Relaxed structures: amorphous SiO2/HfO2 with an oxide layer of 75% Ce and 25% Nd

Each slab has the added oxide between SiO2 below and HfO2 above. Learned potentials melted, quenched and relaxed it. DFT then relaxed only its middle, for up to 12 steps.

A slab (Ce6Hf24Nd2O111Si24), relaxed in r2SCAN:
167
Lattice="10.5 0 0 0 10.5 0 0 0 29" pbc="T T F"
O 7.251 0.693 5.123
O 4.544 0.043 5.206
O 0.292 7.362 5.154
O 9.718 9.804 5.239
O 3.735 7.748 5.348
O 1.915 9.595 5.278
O 5.562 2.706 5.596
O 0.119 4.393 5.571
Si 0.486 8.895 5.723
Si 3.477 9.357 5.729
Si 5.759 1.071 5.76
Si 8.717 0.44 5.855
O 9.642 1.796 5.853
O 4.323 5.068 5.853
Si 0.344 5.976 6.05
Si 3.5 6.407 6.31
Si 5.507 4.121 6.468
O 1.92 6.02 6.528
Si 10.071 3.192 6.565
O 6.832 5.11 6.6
O 9.479 6.137 6.98
O 8.721 3.647 7.33
O 8.28 10.356 7.326
O 5.866 0.78 7.356
O 0.529 8.757 7.357
O 3.595 9.379 7.357
Si 8.234 5.179 7.467
O 4.152 6.838 7.737
O 6.113 8.684 7.742
O 0.654 3.058 7.782
O 5.189 3.599 7.976
Si 6.819 10.139 8.009
Si 4.563 8.34 8.161
O 0.574 0.648 8.353
Si 0.458 9.596 8.729
Si 0.234 2.05 9.03
O 8.134 5.564 9.021
O 9.163 1.788 9.431
Si 4.961 4.056 9.536
O 9.568 9.562 9.571
O 7.123 10.468 9.572
O 4.471 8.538 9.739
O 1.572 8.951 9.684
O 5.686 5.492 9.797
Si 8.652 0.335 10.027
O 3.462 4.3 10.151
Si 7.184 5.809 10.274
O 1.046 2.279 10.401
O 5.639 2.946 10.494
O 2.118 6.539 10.623
O 7.268 7.353 10.759
Si 1.747 8.062 11.012
O 4.402 0.393 11.053
Si 4.324 9.307 11.146
Si 2.783 5.238 11.347
O 8.776 0.446 11.623
O 7.59 4.89 11.566
O 2.959 8.772 11.83
O 1.569 4.306 11.934
Si 1.151 2.743 11.954
O 0.433 8.095 11.96
Si 6.838 7.911 12.203
O 5.46 8.736 12.168
Ce 4.886 2.068 12.254
O 3.74 5.641 12.56
O 2.381 1.96 12.726
O 10.342 2.593 12.896
O 7.952 8.653 13.044
Si 7.035 5.008 13.078
O 6.459 6.584 13.183
O 6.582 1.049 13.292
Si 0.447 7.523 13.484
Ce 9.127 0.34 13.636
O 5.962 3.904 13.577
O 0.072 6.008 13.636
O 4.008 0.877 14.1
O 1.928 7.807 14.138
O 0.951 0.31 14.157
O 8.158 4.921 14.245
Si 2.341 1.241 14.357
Nd 4.144 6.987 14.416
O 10.051 8.556 14.442
Nd -0.001 4.042 14.684
Hf 5.856 0.166 14.872
O 5.614 8.686 15.052
Ce 7.794 7.731 15.233
O 1.984 2.589 15.281
O 7.89 10.111 15.251
O 8.783 2.582 15.439
Ce 7.07 3.628 15.789
O 2.591 0.215 15.928
Ce 1.279 9.061 15.883
O 5.947 6.095 16.005
O 5.978 1.67 16.166
O 9.251 6.593 16.153
O 2.878 7.549 16.499
Ce 2.36 1.727 17.559
O 0.395 0.107 17.734
O 7.578 7.867 17.723
O 0.34 2.757 17.76
O 4.287 2.908 17.786
O 0.53 7.973 17.843
O 7.596 2.705 17.925
O 7.616 5.266 17.914
O 0.605 5.42 17.919
O 4.22 0.245 17.953
Hf 5.949 6.504 18.003
O 7.577 0.196 18.054
O 4.046 5.655 18.061
Hf 2.232 6.662 18.186
Hf 9.339 6.695 18.171
Hf 5.827 1.507 18.27
Hf 9.295 1.48 18.278
O 5.549 8.222 19.12
O 2.329 3.007 19.441
Hf 0.559 4.04 19.44
Hf 4.079 4.123 19.445
O 2.463 8.224 19.415
Hf 7.463 9.247 19.375
Hf 0.558 9.407 19.42
Hf 7.588 4.032 19.537
Hf 4.011 9.543 19.516
O 9.262 8.229 19.592
O 5.825 2.922 19.77
O 9.324 2.88 19.771
O 2.245 0.201 19.883
O 9.425 0.242 19.904
O 9.322 5.444 19.884
O 2.284 5.456 19.945
O 5.906 5.471 19.864
O 5.834 0.166 19.962
O 0.574 4.304 21.582
O 4.074 4.302 21.58
O 7.571 4.304 21.583
O 0.575 9.554 21.579
O 4.072 9.551 21.581
O 7.571 9.554 21.578
O 0.574 1.581 21.775
O 4.073 1.578 21.775
O 7.572 1.58 21.774
O 0.572 6.829 21.773
O 4.073 6.826 21.775
O 7.572 6.829 21.774
Hf 2.322 0.463 22.066
Hf 5.822 0.463 22.065
Hf 9.323 0.466 22.062
Hf 2.321 5.713 22.063
Hf 5.821 5.713 22.066
Hf 9.322 5.714 22.066
Hf 0.574 3.049 23.166
Hf 4.074 3.048 23.164
Hf 7.573 3.049 23.166
Hf 0.574 8.299 23.162
Hf 4.073 8.297 23.164
Hf 7.573 8.299 23.162
O 2.323 4.34 23.537
O 5.82 4.34 23.538
O 9.322 4.342 23.539
O 2.322 9.59 23.538
O 5.823 9.59 23.537
O 9.322 9.592 23.532
O 2.323 1.899 23.593
O 5.823 1.899 23.591
O 9.323 1.901 23.59
O 2.322 7.149 23.588
O 5.823 7.149 23.591
O 9.323 7.152 23.59

A slab (Ce6Hf24Nd2O111Si24), relaxed in r2SCAN:
167
Lattice="10.5 0 0 0 10.5 0 0 0 29" pbc="T T F"
O 6.674 5.241 5.104
O 9.338 4.465 5.245
O 5.724 2.921 5.349
O 8.583 6.984 5.334
O 5.652 0.36 5.478
O 0.932 2.723 5.621
O 3.814 4.537 5.559
O 0.122 8.522 5.576
O 7.84 9.416 5.572
Si 8.158 5.497 5.734
O 5.369 8.294 5.724
O 1.144 0.239 5.819
Si 5.435 4.437 5.803
O 3.397 1.702 5.912
O 3.029 6.829 5.941
Si 9.041 8.372 5.99
Si 5.002 1.686 6.095
Si 6.322 9.556 6.138
Si 0.051 3.935 6.199
Si 1.845 1.586 6.321
O 1.177 5.092 6.421
Si 1.333 9.261 6.423
Si 2.759 5.348 6.522
O 2.973 9.179 6.466
Si 4.019 7.942 6.556
O 5.596 4.886 7.365
O 8.157 5.403 7.362
O 5.412 1.902 7.64
O 9.838 3.473 7.593
O 8.956 8.503 7.612
O 6.14 9.698 7.756
O 1.737 1.59 7.941
O 4.577 7.365 7.993
O 0.969 8.95 7.979
O 3.217 5.222 8.105
Si 8.679 4.283 8.412
Si 4.744 5.787 8.418
Si 9.995 9.21 8.625
O 9.903 0.354 8.674
O 7.448 3.324 8.87
Si 6.195 2.319 8.983
Si 0.73 1.238 9.176
Si 5.71 10.011 9.272
O 4.077 10.075 9.287
O 6.535 0.88 9.662
O 5.682 5.939 9.683
O 9.179 4.991 9.762
O 5.101 2.945 10.022
O 0.318 2.445 10.14
O 9.743 8.57 10.073
O 1.699 0.384 10.201
O 6.078 9.019 10.485
Si 3.131 10.25 10.597
Si 8.73 5.105 11.319
Si 5.832 5.852 11.266
Si 4.704 2.268 11.439
O 4.035 0.794 11.47
O 7.105 4.878 11.509
O 4.352 5.435 11.621
Si 9.376 8.187 11.611
O 2.824 9.094 11.628
O 9.113 6.594 11.773
O 3.337 3.062 11.931
Si 6.442 8.749 12.053
O 8.049 8.974 12.129
Ce 0.76 2.677 12.244
O 9.38 3.932 12.216
O 6.12 7.143 12.18
Si 3.365 4.6 12.54
O 5.817 2.225 12.57
O 0.084 8.594 12.564
O 1.801 4.885 12.728
O 10.105 1.318 13.238
Hf 1.792 9.049 13.332
O 5.689 9.409 13.325
Nd 8.023 2.608 13.727
O 2.119 0.507 13.866
O 4.048 4.567 13.994
O 2.911 7.591 14.064
Nd 4.486 0.872 14.349
O 0.925 3.104 14.493
O 7.653 4.562 14.818
Ce 4.768 7.708 15.1
O 6.178 2.161 15.182
Ce 1.988 4.789 15.201
O 0.76 9.19 15.335
Ce 0.527 1.126 15.445
Ce 5.651 4.134 15.586
O 0.437 6.446 15.592
O 9.113 2.197 15.793
O 4.09 9.593 15.814
O 3.308 2.726 15.854
O 6.301 6.332 15.895
O 3.622 5.955 16.034
Si 0.742 7.87 16.293
Ce 8.258 5.889 16.886
O 2.039 7.812 17.333
O 2.113 0.788 17.435
O 7.21 3.937 17.375
O 7.441 8.058 17.489
O 10.061 8.072 17.453
O 9.791 4.241 17.582
O 2.055 4.439 17.556
O 10.03 0.612 17.665
O 7.457 0.677 17.656
O 4.644 0.878 17.731
O 4.61 7.796 17.71
Hf 8.673 2.433 17.767
O 4.649 4.279 17.78
Hf 3.494 9.65 17.846
Hf 3.358 2.544 17.864
Hf 3.454 6.036 18.063
Hf 8.584 9.574 18.138
O 7.173 5.984 18.938
Hf 0.644 4.368 19.119
Hf 6.125 7.766 19.13
Hf 0.868 0.782 19.171
Hf 6.064 0.816 19.198
Hf 6.13 4.221 19.202
O 1.9 2.578 19.288
Hf 0.757 7.765 19.251
O 1.975 9.507 19.292
O 7.253 2.511 19.396
O 1.979 6.141 19.412
O 9.918 2.51 19.536
O 4.694 2.538 19.636
O 9.987 6.115 19.609
O 7.212 9.514 19.583
O 4.692 9.56 19.562
O 4.752 6.059 19.655
O 9.935 9.488 19.681
O 0.609 0.795 21.295
O 5.857 0.787 21.29
O 0.603 4.304 21.292
O 5.851 4.29 21.285
O 0.611 7.809 21.302
O 5.859 7.785 21.293
O 3.328 0.793 21.487
O 8.578 0.794 21.491
O 3.322 4.293 21.478
O 8.575 4.299 21.485
O 3.329 7.796 21.49
O 8.581 7.798 21.497
Hf 4.439 2.544 21.767
Hf 9.688 2.548 21.772
Hf 4.442 6.042 21.769
Hf 9.693 6.048 21.781
Hf 4.444 9.544 21.774
Hf 9.697 9.548 21.786
Hf 1.855 0.797 22.88
Hf 7.104 0.791 22.878
Hf 1.854 4.297 22.875
Hf 7.1 4.292 22.873
Hf 1.86 7.798 22.885
Hf 7.105 7.791 22.882
O 5.803 2.543 23.244
O 0.554 2.555 23.246
O 5.807 6.036 23.247
O 2.998 2.547 23.297
O 8.245 2.545 23.297
O 3.004 6.043 23.296
O 8.25 6.041 23.306
O 0.562 6.052 23.255
O 3.003 9.548 23.302
O 5.808 9.54 23.251
O 8.25 9.545 23.308
O 0.56 9.556 23.266

A slab (Ce6Hf24Nd2O111Si24), relaxed in r2SCAN:
167
Lattice="10.5 0 0 0 10.5 0 0 0 29" pbc="T T F"
O 9.456 5.36 5.004
O 6.75 5.894 5.026
O 4.896 7.964 5
O 4.37 0.25 5.301
O 0.571 7.324 5.301
O 1.628 4.806 5.387
O 2.514 9.02 5.402
O 4.18 5.397 5.458
Si 5.356 6.507 5.619
O 3.513 2.834 5.746
Si 0.357 5.767 5.74
Si 4.083 9.208 5.725
O 6.089 2.103 5.767
Si 8.049 5.33 5.831
O 0.042 10.028 5.755
Si 1.043 8.726 5.961
Si 4.574 1.642 6.119
Si 3.06 4.377 6.059
O 7.927 3.803 6.34
O 8.487 1.21 6.536
Si 7.349 2.369 6.748
Si 9.803 0.37 6.959
O 8.207 6.273 7.152
O 5.62 6.753 7.202
O 4.476 9.098 7.305
O 0.142 5.611 7.361
O 1.114 8.47 7.553
O 4.504 1.344 7.723
O 0.369 1.413 7.663
O 2.906 4.525 7.682
Si 4.758 7.742 8.139
O 9.441 9.755 8.087
O 6.78 2.412 8.284
Si 9.351 6.058 8.266
O 3.315 7.041 8.306
Si 0.017 8.71 8.711
Si 5.588 1.486 8.906
Si 2.947 5.59 8.905
O 9.595 7.426 9.072
O 6.258 0.045 9.222
Si 0.547 1.802 9.236
O 1.007 3.307 9.541
O 9.452 4.974 9.489
O 1.511 5.809 9.646
O 5.338 7.891 9.644
O 1.701 0.849 9.849
O 9.581 1.688 9.959
O 4.003 5.053 9.994
Si 0.446 4.699 10.136
O 4.938 2.144 10.212
O 0.663 9.03 10.153
O 3.307 9.263 10.419
O 8.072 9.103 10.627
Si 1.911 9.972 10.667
Si 6.844 10.127 10.678
Si 4.604 8.447 11.032
O 7.388 1.018 11.338
Si 8.844 1.654 11.387
Ce 4.37 3.678 11.541
O 5.628 9.59 11.592
O 0.425 4.828 11.764
Ce 8.963 7.586 11.812
O 8.153 5.616 11.853
O 8.65 3.039 12.23
O 2.424 3.216 12.245
O 4.278 7.413 12.186
O 1.698 10.206 12.242
O 9.832 0.88 12.399
O 6.178 4.019 12.611
Si 7.741 4.357 12.719
Si 1.471 4.329 12.958
Si 0.351 10.32 13.124
O 7.658 7.886 13.265
O 10.122 8.905 13.293
O 2.43 5.432 13.661
O 0.673 3.7 14.236
O 8.19 4.397 14.298
O 0.638 0.63 14.491
Nd 4.135 7.08 14.46
Nd 9.268 2.193 14.591
O 8.057 0.328 14.782
O 2.962 8.959 14.996
Ce 8.26 8.882 15.121
O 4.397 4.206 15.198
O 6.187 7.873 15.774
Ce 2.257 4.274 15.898
O 9.376 6.744 15.878
Ce 1.862 10.161 16.092
Hf 8.437 5.058 16.225
O 10.29 9.199 16.235
O 2.607 2.117 16.372
O 6.46 2.604 16.367
Si 5.45 3.877 16.361
O 2.838 6.253 16.386
O 6.445 5.171 16.538
O 9.367 3.301 16.729
Hf 10.068 7.766 17.662
O 8.157 8.758 17.723
O 4.565 3.536 17.772
Ce 6.298 7.449 17.835
O 1.5 8.728 17.924
O 4.37 8.658 17.983
O 8.419 6.01 18.092
O 1.151 0.833 18.177
O 4.621 0.88 18.235
O 8.214 1.061 18.179
O 1.239 3.45 18.165
O 0.968 6.235 18.235
Hf 6.363 1.915 18.315
O 4.588 6.097 18.325
Hf 10.021 2.132 18.413
Hf 2.883 7.24 18.416
Hf 2.91 2.122 18.453
O 6.608 3.588 19.371
O 9.935 8.803 19.526
Hf 8.18 9.945 19.573
O 9.688 3.553 19.689
Hf 4.739 4.71 19.692
Hf 1.067 4.844 19.7
O 6.42 8.86 19.663
Hf 1.196 9.883 19.723
Hf 4.606 9.858 19.673
Hf 8.182 4.974 19.797
O 3.085 3.521 19.883
O 2.884 8.709 20.024
O 2.861 0.778 20.113
O 6.434 0.819 20.12
O 9.938 0.809 20.126
O 2.821 6.017 20.126
O 6.433 6.008 20.193
O 9.911 5.995 20.281
O 1.156 4.875 21.822
O 4.663 4.875 21.824
O 8.156 4.872 21.826
O 1.156 10.124 21.822
O 4.666 10.124 21.823
O 8.156 10.123 21.826
O 1.155 2.148 22.015
O 4.658 2.149 22.017
O 8.155 2.147 22.023
O 1.157 7.399 22.014
O 4.66 7.399 22.018
O 8.158 7.398 22.02
Hf 2.908 1.035 22.306
Hf 6.406 1.032 22.311
Hf 9.905 1.033 22.309
Hf 2.908 6.285 22.306
Hf 6.409 6.282 22.31
Hf 9.906 6.284 22.308
Hf 1.157 3.619 23.404
Hf 4.658 3.619 23.406
Hf 8.156 3.618 23.409
Hf 1.159 8.869 23.405
Hf 4.661 8.869 23.407
Hf 8.159 8.868 23.409
O 2.905 2.471 23.83
O 6.404 2.468 23.837
O 9.908 2.47 23.834
O 2.906 4.911 23.776
O 6.407 4.909 23.783
O 9.905 4.911 23.78
O 2.908 7.721 23.831
O 6.409 7.718 23.836
O 9.91 7.72 23.832
O 2.909 10.161 23.775
O 6.408 10.159 23.785
O 9.908 10.161 23.781

A slab (Ce6Hf24Nd2O111Si24), relaxed in r2SCAN:
167
Lattice="10.5 0 0 0 10.5 0 0 0 29" pbc="T T F"
O 3.771 7.743 5.027
O 9.585 5.311 5.13
O 9.933 0.17 5.305
O 9.465 2.635 5.253
O 1.26 6.575 5.304
O 5.697 9.625 5.307
O 1.648 9.165 5.405
O 7.476 1.032 5.668
Si 2.315 7.725 5.723
O 9.752 8.157 5.683
O 6.062 6.858 5.798
Si 5.131 8.196 5.814
Si 10.224 6.617 5.868
Si 9.016 1.282 6.021
O 4.958 1.707 6.004
Si 0.182 9.459 6.021
Si 6.038 0.501 6.13
Si 9.757 3.975 6.058
O 5.662 4.224 6.372
O 0.708 3.971 6.776
Si 4.71 3.021 6.942
O 3.136 3.356 6.97
Si 5.891 5.716 6.972
O 8.655 4.036 7.247
O 2.402 7.455 7.333
O 9.818 6.382 7.44
O 4.741 8.423 7.384
O 9.345 1.273 7.642
O 0.458 9.829 7.597
O 6.136 0.165 7.69
Si 1.774 3.389 7.841
O 4.539 5.926 7.864
O 7.151 5.95 7.961
Si 8.667 5.42 8.081
Si 3.788 7.325 8.14
O 1.317 1.88 8.271
Si 0.189 0.711 8.43
O 5.104 2.772 8.486
O 2.154 4.114 9.255
Si 6.142 10.486 9.292
O 8.725 5.065 9.671
O 3.786 7.593 9.716
O 7.52 9.702 9.663
O 4.656 9.944 9.674
O 10.488 0.502 9.994
Si 5.521 2.704 10.013
O 6.262 1.304 10.224
O 6.561 3.927 10.181
O 2.038 9.378 10.303
Si 3.616 9.039 10.538
Ce 5.906 6.132 10.607
O 9.871 8.614 10.608
Si 3.031 4.004 10.654
O 4.083 2.74 10.779
O 4.035 5.268 10.78
Si 8.269 8.918 10.899
Si 0.554 9.731 10.855
O 7.317 7.624 10.977
Si 8.228 4.245 11.091
O 8.252 2.633 11.517
O 2.05 3.943 11.904
O 9.654 4.543 11.886
O 4.091 8.964 12.034
O 7.152 5.165 12.088
O 8.263 9.761 12.287
O 0.68 10.236 12.369
O 9.258 6.857 13.096
Ce 8.408 1.466 13.248
Si 9.72 5.328 13.287
Si 2.095 4.407 13.463
O 6.175 1.545 13.599
O 0.754 5.279 13.763
Nd 4.477 10.338 13.844
O 3.38 5.225 14.014
Si 0.775 10.33 14.004
O 6.694 7.811 14.129
Hf 8.808 8.368 14.224
O 8.657 4.618 14.335
O 10.189 0.988 14.389
O 2.083 3.131 14.488
Ce 6.725 5.664 14.536
O 2.308 10.42 14.456
O 0.229 8.907 14.62
Si 6.215 2.227 15.141
O 5.655 3.751 15.162
O 7.847 2.152 15.368
O 7.934 9.856 15.371
O 4.591 8.967 15.59
O 8.393 7.132 15.84
O 5.316 1.232 16.012
Ce 3.068 4.204 16.091
Hf 6.44 8.528 16.164
O 5.785 6.457 16.338
Nd 2.263 8.617 16.262
O 1.995 6.144 16.511
O 0.799 10.438 16.975
Ce 8.951 0.78 17.081
O 1.635 3.333 17.596
O 6.76 10.048 17.634
O 3.842 2.391 17.935
Ce 8.984 6.541 17.895
O 3.536 10.341 17.885
O 0.438 7.81 17.987
Hf 1.915 1.223 18.088
O 7.135 2.119 18.057
O 3.774 5.124 18.095
O 7.006 7.707 18.076
Hf 5.364 1.026 18.161
O 3.613 7.646 18.169
O 10.329 1.858 18.283
O 7.37 5.106 18.331
Hf 1.921 6.234 18.529
Hf 5.477 6.251 18.482
O 10.454 5.22 18.577
O 8.958 10.03 19.108
Hf 0.345 3.479 19.493
Hf 7.093 3.486 19.543
Hf 3.691 3.656 19.576
Hf 0.154 8.991 19.612
Hf 3.585 9.082 19.582
Hf 7.131 9.074 19.555
O 1.755 10.185 19.616
O 5.379 10.141 19.748
O 2.018 4.799 19.945
O 5.426 4.785 19.873
O 1.995 2.245 20.005
O 5.401 2.269 20.002
O 5.459 7.599 20.046
O 8.923 7.631 19.999
O 8.938 2.913 20.098
O 1.906 7.644 20.096
O 0.176 3.528 21.695
O 3.682 3.527 21.689
O 7.18 3.528 21.692
O 0.181 8.778 21.706
O 3.683 8.779 21.706
O 7.184 8.782 21.707
O 0.18 1.001 21.893
O 3.681 0.999 21.892
O 7.181 1 21.9
O 0.182 6.253 21.893
O 3.682 6.253 21.889
O 7.181 6.255 21.894
Hf 1.931 2.117 22.176
Hf 5.43 2.115 22.177
Hf 8.93 2.118 22.181
Hf 1.932 7.37 22.186
Hf 5.431 7.37 22.186
Hf 8.932 7.371 22.188
Hf 0.18 4.781 23.279
Hf 3.681 4.78 23.274
Hf 7.179 4.78 23.278
Hf 0.18 10.035 23.288
Hf 3.68 10.034 23.289
Hf 7.181 10.032 23.292
O 1.932 3.488 23.645
O 5.429 3.486 23.646
O 1.93 0.684 23.71
O 5.427 0.681 23.713
O 8.932 0.683 23.714
O 8.927 3.488 23.653
O 1.932 5.928 23.707
O 5.428 5.927 23.707
O 8.93 5.928 23.707
O 1.931 8.74 23.66
O 5.432 8.738 23.661
O 8.934 8.74 23.663

A slab (Ce6Hf24Nd2O111Si24), relaxed in r2SCAN:
167
Lattice="10.5 0 0 0 10.5 0 0 0 30" pbc="T T F"
O 0.125 0.099 5.499
O 0.422 7.996 5.556
O 2.744 9.601 5.705
O 8.546 9.056 5.802
O 8.246 1.367 5.923
Si 1.164 9.407 5.964
O 7.656 3.997 6.107
O 8.871 6.288 6.066
Si 9.131 0.048 6.205
Si 9.46 7.758 6.286
O 6.388 6.367 6.642
O 4.395 0.877 6.655
O 4.925 8.612 6.72
Si 7.702 5.45 6.842
Si 7.792 2.586 6.913
Si 3.871 9.848 6.89
O 3.899 6.18 7.363
Si 5.206 7.167 7.403
O 3.931 3.467 7.467
O 6.352 2.299 7.566
O 1.158 9.436 7.576
Si 4.771 2.083 7.698
O 9.299 10.493 7.835
O 9.624 7.905 7.922
O 8.867 2.793 8.124
Si 3.706 4.853 8.298
O 7.91 5.144 8.447
Si 10.282 9.322 8.382
O 3.472 9.816 8.478
O 2.251 5.004 8.997
O 5.641 7.363 8.968
O 4.45 1.598 9.212
Si 8.786 3.986 9.235
O 10.263 4.529 9.392
O 4.764 5.01 9.565
Si 4.179 0.085 9.798
O 10.486 9.445 9.96
Si 1.177 4.56 10.078
O 5.707 10.02 10.12
Si 5.066 6.504 10.206
O 3.507 7.138 10.453
O 8.114 3.606 10.629
O 10.129 1.391 10.947
O 1.492 3.218 10.917
O 8.169 10.252 10.884
O 1.103 5.796 11.139
Si 9.751 10.328 11.098
O 3.504 10.47 11.27
Si 6.653 0.012 11.351
Si 2.344 6.72 11.482
O 5.793 6.789 11.594
O 6.314 1.562 11.749
Si 0.431 2.422 11.891
Si 8.462 4.158 12.116
O 8.653 5.747 12.139
O 1.831 8.117 12.068
O 4.695 3.629 12.504
O 9.934 3.557 12.544
O 10.195 9.649 12.498
O 6.43 9.545 12.647
O 3.172 6.011 12.711
Nd 4.326 8.502 12.675
Si 6.001 2.663 12.915
O 1.139 1.611 13.038
O 7.273 3.656 13.082
Si 0.891 8.832 13.243
Si 3.805 4.644 13.437
Ce 7.847 7.247 13.443
Ce 3.104 1.352 13.698
O 2.502 3.855 13.944
O 0.161 7.626 14.037
O 1.981 9.646 14.069
O 5.436 1.9 14.216
O 8.048 1.092 14.392
Ce 0.679 5.382 14.435
O 5.849 7.512 14.407
O 4.329 10.027 14.381
O 4.658 5.237 14.64
O 8.835 5.939 14.926
O 8.179 8.755 14.898
Ce 6.428 10.272 14.998
O 0.163 3.891 15.547
Si 4.914 6.641 15.472
O 3.583 7.576 15.551
O 2.768 1.185 15.71
Si 8.611 1.639 15.802
O 10.121 1.369 16.114
O 8.079 3.166 16.148
Hf 3.137 9.586 16.144
O 0.45 6.208 16.528
Ce 9.648 8.169 16.469
Hf 9.081 4.872 16.743
O 1.171 9.222 16.671
O 5.674 6.1 16.76
O 5.222 9.722 16.807
O 7.552 0.826 16.888
Nd 1.308 2.313 17.285
O 8.367 6.58 17.608
Ce 6.645 2.573 18.047
O 2.874 0.154 18.113
O 8.31 9.029 18.108
O 10.382 4.217 18.195
O 2.484 4.476 18.201
O 7.846 4.354 18.418
O 2.631 7.714 18.475
O 0.049 7.805 18.513
O 0.266 0.744 18.601
Hf 1.198 6.028 18.611
Hf 6.41 9.64 18.643
O 5.249 4.016 18.664
Hf 6.383 5.902 18.654
O 5.744 7.805 18.729
Hf 1.22 9.457 18.793
O 5.468 1.063 18.911
Hf 3.6 4.353 19.843
Hf 3.739 0.619 19.903
Hf 8.976 7.853 19.866
O 7.827 2.282 20.009
Hf 9.262 4.191 19.985
Hf 3.978 7.747 19.965
Hf 9.424 0.853 20.098
O 4.907 5.954 20.114
O 10.239 5.966 20.081
O 2.91 2.467 20.243
O 4.96 9.528 20.188
O 7.661 6.162 20.341
O 10.25 9.452 20.331
O 10.333 2.59 20.447
O 2.386 5.974 20.377
O 2.453 9.533 20.431
O 7.653 9.575 20.39
O 3.575 0.762 22.039
O 3.575 4.269 22.044
O 3.574 7.762 22.041
O 8.827 0.763 22.05
O 8.826 4.266 22.052
O 8.827 7.76 22.05
O 1.048 0.762 22.237
O 6.299 0.763 22.24
O 1.045 4.266 22.231
O 6.3 4.264 22.241
O 1.044 7.759 22.237
O 6.299 7.764 22.243
Hf 2.164 2.515 22.518
Hf 7.417 2.513 22.531
Hf 2.165 6.013 22.523
Hf 7.417 6.015 22.535
Hf 2.163 9.511 22.52
Hf 7.415 9.513 22.533
Hf 4.825 0.762 23.625
Hf 10.082 0.761 23.631
Hf 4.829 4.263 23.628
Hf 10.083 4.262 23.632
Hf 4.824 7.763 23.629
Hf 10.08 7.76 23.635
O 0.729 2.515 24.048
O 3.532 2.514 23.993
O 8.786 2.513 24.005
O 3.53 6.022 24.002
O 8.784 6.019 24.011
O 3.531 9.514 23.994
O 8.788 9.515 24.004
O 5.973 2.513 24.052
O 0.729 6.008 24.055
O 5.972 6.011 24.056
O 0.73 9.51 24.054
O 5.973 9.514 24.056
